Relaxed surfaces of Mn3Pt (P63/mmc)

Miller indices refer to the conventional cell with roughly a = 5.5 Å, c = 4.4 Å. A slab's termination, or an adsorbate's site, needn't be the most stable one. Unless it was free, the lattice is the bulk crystal's, which may come from another functional.

A (0001) slab (18 Mn and 6 Pt atoms, net moment 22.9 μB), relaxed in r2SCAN:
24
Lattice="5.4683 0 0 2.7427 4.7307 0 0 0 25.5298" pbc="T T F"
Mn 5.537 1.616 7.097
Mn 4.175 3.98 7.097
Mn 6.893 3.971 7.143
Pt 2.794 1.61 7.22
Mn 1.37 0.789 9.386
Mn 4.062 0.773 9.396
Mn 2.706 3.126 9.396
Pt 5.45 3.14 9.372
Pt 2.75 1.584 11.639
Mn 5.503 1.609 11.639
Mn 6.839 3.94 11.628
Mn 4.152 3.954 11.639
Mn 1.372 0.791 13.902
Mn 4.059 0.777 13.891
Mn 2.708 3.122 13.891
Pt 5.461 3.146 13.891
Mn 5.505 1.604 16.134
Mn 6.841 3.942 16.143
Mn 4.149 3.958 16.134
Pt 2.76 1.59 16.157
Pt 5.417 3.121 18.309
Mn 1.318 0.76 18.387
Mn 4.036 0.751 18.433
Mn 2.673 3.115 18.433

A (10-10) slab (18 Mn and 6 Pt atoms, net moment 24 μB), relaxed in r2SCAN:
24
Lattice="4.4999 0 0 0 5.4598 0 0 0 26.9169" pbc="T T F"
Mn 3.375 2.73 7.127
Pt 3.375 0 7.311
Mn 1.125 1.359 7.835
Mn 1.125 4.101 7.835
Mn 3.375 1.352 9.573
Mn 3.375 4.108 9.573
Pt 1.125 0 10.274
Mn 1.125 2.73 10.266
Mn 3.375 0 11.892
Pt 3.375 2.73 11.911
Mn 1.125 1.378 12.617
Mn 1.125 4.082 12.617
Mn 3.375 1.378 14.3
Mn 3.375 4.082 14.3
Mn 1.125 0 15.025
Pt 1.125 2.73 15.006
Pt 3.375 0 16.643
Mn 3.375 2.73 16.65
Mn 1.125 1.352 17.344
Mn 1.125 4.108 17.344
Mn 3.375 1.359 19.082
Mn 3.375 4.101 19.082
Pt 1.125 0 19.606
Mn 1.125 2.73 19.79

A (10-11) slab (24 Mn and 8 Pt atoms, net moment 32.9 μB), relaxed in r2SCAN:
32
Lattice="5.4598 0 0 2.7299 6.5345 0 0 0 26.8459" pbc="T T F"
Mn 4.091 4.495 7.233
Mn 6.828 4.495 7.233
Mn 2.73 0.258 8.143
Pt 2.73 6.486 8.346
Mn 5.46 2.579 8.628
Pt 2.73 2.799 8.787
Mn 4.093 4.81 9.953
Mn 6.826 4.81 9.953
Mn 1.358 1.057 10.428
Mn 4.102 1.057 10.428
Mn 2.73 3.125 11.541
Pt 5.46 3.102 11.539
Mn 5.46 5.836 12.054
Pt 2.73 5.852 12.052
Mn 1.355 1.375 13.197
Mn 4.105 1.375 13.197
Mn 4.105 4.149 13.649
Mn 6.815 4.149 13.649
Mn 2.73 6.222 14.792
Pt 5.46 6.207 14.794
Mn 2.73 2.4 15.305
Pt 5.46 2.422 15.307
Mn 4.102 4.467 16.418
Mn 6.818 4.467 16.418
Mn 1.366 0.714 16.893
Mn 4.093 0.714 16.893
Pt 2.73 2.725 18.059
Mn 5.46 2.945 18.218
Pt 5.46 5.573 18.499
Mn 2.73 5.266 18.703
Mn 1.369 1.029 19.613
Mn 4.091 1.029 19.613

A (20-21) slab (30 Mn and 10 Pt atoms, net moment 41.9 μB), relaxed in r2SCAN:
40
Lattice="5.4598 0 0 2.7299 10.1709 0 0 0 23.0893" pbc="T T F"
Mn 5.46 0.104 7.096
Mn 4.093 5.481 7.153
Mn 6.827 5.481 7.153
Pt 2.73 0.332 7.313
Mn 5.46 7.878 7.374
Mn 1.358 2.543 7.552
Mn 4.101 2.543 7.552
Pt 2.73 7.697 7.639
Pt 2.73 4.25 9.145
Mn 5.46 4.258 9.195
Mn 4.079 9.376 9.284
Mn 6.841 9.376 9.284
Mn 2.73 1.531 9.685
Pt 5.46 1.521 9.67
Mn 4.087 6.605 9.68
Mn 6.833 6.605 9.68
Mn 1.357 3.183 11.285
Mn 4.103 3.183 11.285
Pt 2.73 8.247 11.371
Mn 5.46 8.231 11.397
Mn 2.73 5.489 11.692
Pt 5.46 5.473 11.719
Mn 1.357 0.366 11.804
Mn 4.103 0.366 11.804
Mn 2.73 2.019 13.404
Pt 5.46 2.028 13.419
Mn 4.103 7.115 13.41
Mn 6.817 7.115 13.41
Mn 1.349 4.344 13.806
Mn 4.111 4.344 13.806
Mn 2.73 9.462 13.895
Pt 5.46 9.47 13.944
Pt 5.46 6.023 15.45
Mn 1.358 1.006 15.537
Mn 4.101 1.006 15.537
Mn 2.73 5.842 15.715
Pt 2.73 3.217 15.777
Mn 4.097 8.239 15.937
Mn 6.822 8.239 15.937
Mn 5.46 3.445 15.993

A (10-13) slab (48 Mn and 16 Pt atoms, net moment 62.8 μB), relaxed in r2SCAN:
64
Lattice="5.4598 0 0 2.7299 14.9097 0 0 0 25.5074" pbc="T T F"
Mn 4.094 11.526 7.208
Mn 6.826 11.526 7.208
Mn 5.46 2.743 7.666
Pt 2.73 2.36 7.801
Mn 5.46 9.291 7.902
Pt 2.73 9.301 7.977
Mn 1.362 0.192 8.313
Mn 4.097 0.192 8.313
Mn 1.355 7.024 8.521
Mn 4.105 7.024 8.521
Pt 2.73 12.895 9.005
Mn 2.73 4.702 9.13
Mn 5.46 12.92 9.069
Pt 5.46 4.816 9.285
Mn 4.089 10.615 9.854
Mn 6.831 10.615 9.854
Mn 1.369 2.506 10.022
Mn 4.09 2.506 10.022
Mn 2.73 8.38 10.503
Pt 5.46 8.365 10.519
Pt 2.73 0.212 10.721
Mn 5.46 0.183 10.693
Mn 1.362 6.086 11.206
Mn 4.098 6.086 11.206
Mn 4.077 12.886 11.42
Mn 6.842 12.886 11.42
Pt 2.73 3.875 11.919
Mn 5.46 3.883 11.921
Pt 2.73 10.596 12.187
Mn 5.46 10.589 12.174
Mn 1.375 1.581 12.639
Mn 4.085 1.581 12.639
Mn 4.105 8.369 12.868
Mn 6.815 8.369 12.868
Pt 2.73 14.264 13.32
Mn 5.46 14.27 13.334
Mn 2.73 6.067 13.586
Pt 5.46 6.075 13.589
Mn 4.077 11.973 14.088
Mn 6.842 11.973 14.088
Mn 1.368 3.863 14.302
Mn 4.091 3.863 14.302
Pt 5.46 9.738 14.787
Mn 2.73 9.767 14.815
Pt 2.73 1.585 14.989
Mn 5.46 1.57 15.004
Mn 4.099 7.444 15.485
Mn 6.82 7.444 15.485
Mn 4.089 14.245 15.653
Mn 6.831 14.245 15.653
Pt 2.73 5.134 16.222
Mn 5.46 5.247 16.377
Mn 5.46 11.939 16.438
Pt 2.73 11.964 16.502
Mn 1.375 2.925 16.986
Mn 4.085 2.925 16.986
Mn 4.092 9.757 17.195
Mn 6.827 9.757 17.195
Pt 5.46 0.649 17.531
Mn 2.73 0.659 17.606
Pt 5.46 7.589 17.706
Mn 2.73 7.206 17.841
Mn 4.094 13.333 18.299
Mn 6.826 13.333 18.299

A (10-12) slab (36 Mn and 12 Pt atoms, net moment 47.3 μB), relaxed in r2SCAN:
48
Lattice="5.4598 0 0 0 10.4904 0 0 0 25.798" pbc="T T F"
Mn 2.73 9.327 7.161
Pt 0 8.97 7.342
Mn 1.375 3.204 7.516
Mn 4.085 3.204 7.516
Mn 1.365 6.885 8.142
Mn 4.094 6.885 8.142
Mn 0 0.981 8.323
Pt 2.73 1.102 8.498
Pt 2.73 4.809 9.126
Mn 0 4.814 9.18
Mn 1.359 9.4 9.522
Mn 4.1 9.4 9.522
Mn 1.368 2.619 10.234
Mn 4.091 2.619 10.234
Pt 0 7.212 10.521
Mn 2.73 7.197 10.515
Pt 0 0.512 11.211
Mn 2.73 0.522 11.215
Mn 1.383 5.092 11.514
Mn 4.077 5.092 11.514
Mn 1.353 8.826 12.245
Mn 4.107 8.826 12.245
Mn 0 2.928 12.571
Pt 2.73 2.938 12.566
Mn 0 6.724 13.227
Pt 2.73 6.713 13.232
Mn 1.353 0.825 13.553
Mn 4.107 0.825 13.553
Mn 1.383 4.56 14.284
Mn 4.077 4.56 14.284
Pt 0 9.139 14.588
Mn 2.73 9.129 14.583
Pt 0 2.439 15.277
Mn 2.73 2.454 15.283
Mn 1.368 7.032 15.564
Mn 4.091 7.032 15.564
Mn 1.359 0.252 16.276
Mn 4.1 0.252 16.276
Mn 0 4.837 16.618
Pt 2.73 4.842 16.672
Pt 2.73 8.55 17.3
Mn 0 8.671 17.475
Mn 1.365 2.766 17.656
Mn 4.094 2.766 17.656
Mn 1.375 6.447 18.282
Mn 4.085 6.447 18.282
Pt 0 0.681 18.456
Mn 2.73 0.324 18.637

A (30-31) slab (42 Mn and 14 Pt atoms, net moment 58.3 μB), relaxed in r2SCAN:
56
Lattice="5.4598 0 0 2.7299 14.3071 0 0 0 24.0464" pbc="T T F"
Mn 4.102 14.148 7.14
Mn 6.817 14.148 7.14
Mn 2.73 2.211 7.191
Pt 5.46 2.115 7.334
Mn 5.46 8.867 7.872
Mn 4.103 11.336 7.955
Mn 6.817 11.336 7.955
Pt 2.73 9.11 8.061
Mn 2.73 6.505 8.499
Mn 1.347 4.105 8.569
Mn 4.112 4.105 8.569
Pt 5.46 6.393 8.794
Pt 2.73 13.26 9.288
Mn 5.46 13.272 9.354
Mn 1.353 1.379 9.473
Mn 4.107 1.379 9.473
Mn 4.109 8.28 10.171
Mn 6.811 8.28 10.171
Pt 5.46 10.634 10.207
Mn 2.73 10.66 10.217
Mn 2.73 3.247 10.853
Pt 5.46 3.251 10.874
Mn 1.355 5.59 10.964
Mn 4.105 5.59 10.964
Pt 2.73 0.561 11.648
Mn 5.46 0.56 11.624
Mn 4.102 12.526 11.564
Mn 6.818 12.526 11.564
Mn 2.73 7.471 12.422
Pt 5.46 7.469 12.399
Mn 4.102 9.812 12.482
Mn 6.818 9.812 12.482
Mn 1.375 2.441 13.083
Mn 4.085 2.441 13.083
Pt 2.73 4.78 13.172
Mn 5.46 4.783 13.194
Mn 2.73 11.678 13.829
Pt 5.46 11.704 13.84
Mn 4.109 14.058 13.876
Mn 6.811 14.058 13.876
Mn 1.377 6.652 14.573
Mn 4.083 6.652 14.573
Mn 5.46 9.066 14.692
Pt 2.73 9.077 14.758
Pt 2.73 1.638 15.252
Mn 5.46 1.526 15.548
Mn 1.382 3.925 15.477
Mn 4.077 3.925 15.477
Pt 2.73 13.227 15.985
Mn 4.103 11.001 16.091
Mn 6.817 11.001 16.091
Mn 5.46 13.471 16.174
Pt 2.73 5.915 16.712
Mn 5.46 5.819 16.855
Mn 4.102 8.19 16.906
Mn 6.817 8.19 16.906
